Relaxed surfaces of HfZrO4 (P-1)

Miller indices refer to the conventional cell with roughly a = 5.2 Å, b = 5.2 Å, c = 5.3 Å, alpha = 89.8°, beta = 80.1°, gamma = 89.8°. A slab's termination, or an adsorbate's site, needn't be the most stable one. Unless it was free, the lattice is the bulk crystal's, which may come from another functional.

A (1-11) slab (8 Hf, 32 O and 8 Zr atoms), relaxed in r2SCAN:
48
Lattice="6.7556 0 0 3.242 6.5628 0 0 0 26.9672" pbc="T T F"
O 3.186 4.062 7.502
O 6.955 3.182 7.955
O 4.925 6.433 8.063
Zr 4.945 4.158 8.394
O 4.785 2.038 8.456
O 8.649 6.227 8.627
Hf 6.799 1.244 8.672
Zr 8.564 4.157 8.923
Hf 3.471 0.544 8.965
O 2.014 1.983 9.467
O 6.56 5.119 9.654
O 3.743 4.304 9.997
O 6.557 1.5 10.632
O 3.762 0.787 11.021
O 8.308 3.937 11.245
Zr 1.761 1.73 11.58
O 4.829 6.238 11.749
Hf 6.789 5.299 11.782
Hf 3.515 4.67 11.989
O 5.468 3.762 12.072
Zr 5.273 1.736 12.268
O 8.764 6.079 12.563
O 3.296 2.648 12.776
O 7.195 1.893 13.143
O 6.6 5.664 13.824
O 3.744 4.909 14.192
O 5.031 1.478 14.404
Zr 8.522 5.822 14.7
O 8.327 3.796 14.895
Hf 3.524 2.887 14.978
O 2.21 1.319 15.219
Hf 7.006 2.259 15.185
Zr 5.279 5.827 15.387
O 5.487 3.621 15.722
O 6.791 0.208 15.946
O 7.238 6.058 16.336
O 3.297 3.253 16.971
O 7.235 2.439 17.313
O 5.025 5.574 17.5
Hf 0.326 0.451 18.003
Zr 5.231 3.4 18.044
O 5.146 1.331 18.34
Hf 6.996 6.313 18.295
O 9.01 5.519 18.511
Zr 2.095 3.4 18.573
O 2.114 1.125 18.904
O 6.839 4.376 19.013
O 3.853 3.496 19.465

A (111) slab (8 Hf, 32 O and 8 Zr atoms), relaxed in r2SCAN:
48
Lattice="6.7556 0 0 -3.2372 6.5437 0 0 0 26.9664" pbc="T T F"
O 1.701 1.642 7.501
O 5.473 2.469 7.939
O 0.215 5.853 8.035
Hf 3.459 1.52 8.39
O 3.315 3.631 8.445
O -2.828 6.033 8.626
Zr -1.445 4.428 8.656
Hf 0.333 1.545 8.917
Zr 1.992 5.146 8.936
O 0.522 3.692 9.452
O 5.07 0.591 9.651
O 2.265 1.387 9.98
O -1.684 4.174 10.635
O 2.285 4.869 11.019
O 0.075 1.765 11.22
Hf 0.277 3.939 11.563
O 0.109 5.982 11.733
Zr 5.301 0.392 11.793
Zr 2.029 1.015 11.981
O 3.977 1.939 12.085
Hf 3.79 3.957 12.262
O -2.728 6.145 12.579
O 1.804 3.059 12.763
O -1.038 3.79 13.117
O 5.102 0.021 13.85
O 2.26 0.752 14.204
O 3.555 4.21 14.387
Hf -2.963 6.398 14.704
O 0.087 1.872 14.882
Zr 2.035 2.796 14.986
Zr -1.237 3.42 15.174
O 0.718 4.373 15.234
Hf 0.549 6.417 15.403
O 3.989 2.047 15.746
O -1.458 5.486 15.948
O 2.511 6.181 16.331
O 1.799 2.424 16.986
O -1.006 3.22 17.316
O 3.542 0.119 17.514
Hf 3.731 2.266 18.049
Zr -1.165 5.209 18.03
O 3.655 4.322 18.34
Zr 2.272 5.927 18.31
O 0.749 0.18 18.521
Hf 0.605 2.291 18.576
O 0.612 4.502 18.931
O 5.347 1.343 19.027
O 2.363 2.169 19.465

A (11-1) slab (8 Hf, 32 O and 8 Zr atoms), relaxed in r2SCAN:
48
Lattice="7.3006 0 0 3.0955 6.7701 0 0 0 25.8866" pbc="T T F"
O 7.633 3.552 7.611
O 4.725 2.887 7.876
O 2.634 5.436 7.926
O 6.099 6.255 8.133
Zr 7.966 5.263 8.521
Hf 4.379 4.858 8.625
Hf 6.592 2.326 8.811
Zr 3.286 1.576 8.869
O 5.203 0.692 9.201
O 1.211 1.557 9.252
O 6.309 4.101 9.721
O 3.323 3.459 9.847
O 4.113 5.832 10.402
O 8.477 5.203 10.596
O 3.222 0.91 10.822
O 6.611 1.847 11.007
Zr 1.183 0.868 11.323
Hf 5.113 0.379 11.44
Hf 3.038 4.44 11.609
Zr 6.935 3.99 11.726
O 1.532 2.991 12.047
O 4.918 3.95 12.202
O 10.024 6.408 12.46
O 7.114 5.769 12.68
O 4.691 1.362 13.206
O 1.782 0.723 13.427
O 6.888 3.181 13.685
O 2.973 4.14 13.84
Zr 4.871 3.141 14.16
Hf 1.467 2.69 14.278
Hf 6.692 6.752 14.446
Zr 3.322 6.263 14.564
O 5.195 5.284 14.879
O 8.584 6.221 15.064
O 3.329 1.928 15.291
O 7.693 1.299 15.485
O 8.483 3.672 16.039
O 5.497 3.03 16.166
O 3.294 5.574 16.634
O 6.602 6.439 16.685
Zr 8.52 5.554 17.017
Hf 5.214 4.805 17.075
Hf 7.427 2.273 17.262
Zr 3.84 1.868 17.366
O 5.707 0.876 17.754
O 1.871 1.695 17.96
O 7.081 4.244 18.01
O 4.173 3.579 18.276

A (110) slab (6 Hf, 24 O and 6 Zr atoms), relaxed in r2SCAN:
36
Lattice="5.3125 0 0 0.8311 7.2531 0 0 0 24.4901" pbc="T T F"
O 3.568 2.38 7.624
O 0.774 2.458 7.581
O 1.87 6.728 7.706
Zr 4.759 4.073 7.943
O 4.595 6.167 7.895
Hf 4.836 0.748 8.091
O 3.101 4.365 9.079
Hf 2.102 2.567 9.176
Zr 2.937 6.418 9.31
O 0.472 3.972 9.584
O 3.371 0.857 9.651
O 0.705 0.933 9.767
O 1.765 5.974 11.129
O 4.435 5.909 11.194
O 2.077 2.976 11.266
Zr 4.809 0.409 11.478
Hf 5.699 4.26 11.647
O 4.745 2.467 11.79
O 3.112 0.664 12.7
Hf 2.989 6.124 12.843
Zr 3.048 2.722 13.012
O 0.468 0.155 13.224
O 4.253 4.475 13.296
O 1.61 4.41 13.361
O 1.84 2.198 14.723
O 4.486 2.274 14.839
O 2.903 6.412 14.906
Zr 5.751 3.966 15.18
Hf 0.442 0.564 15.314
O 5.587 6.019 15.411
Hf 3.021 2.383 16.399
Zr 3.929 6.311 16.547
O 4.093 4.217 16.596
O 1.506 3.656 16.785
O 1.771 0.673 16.909
O 4.289 0.751 16.866
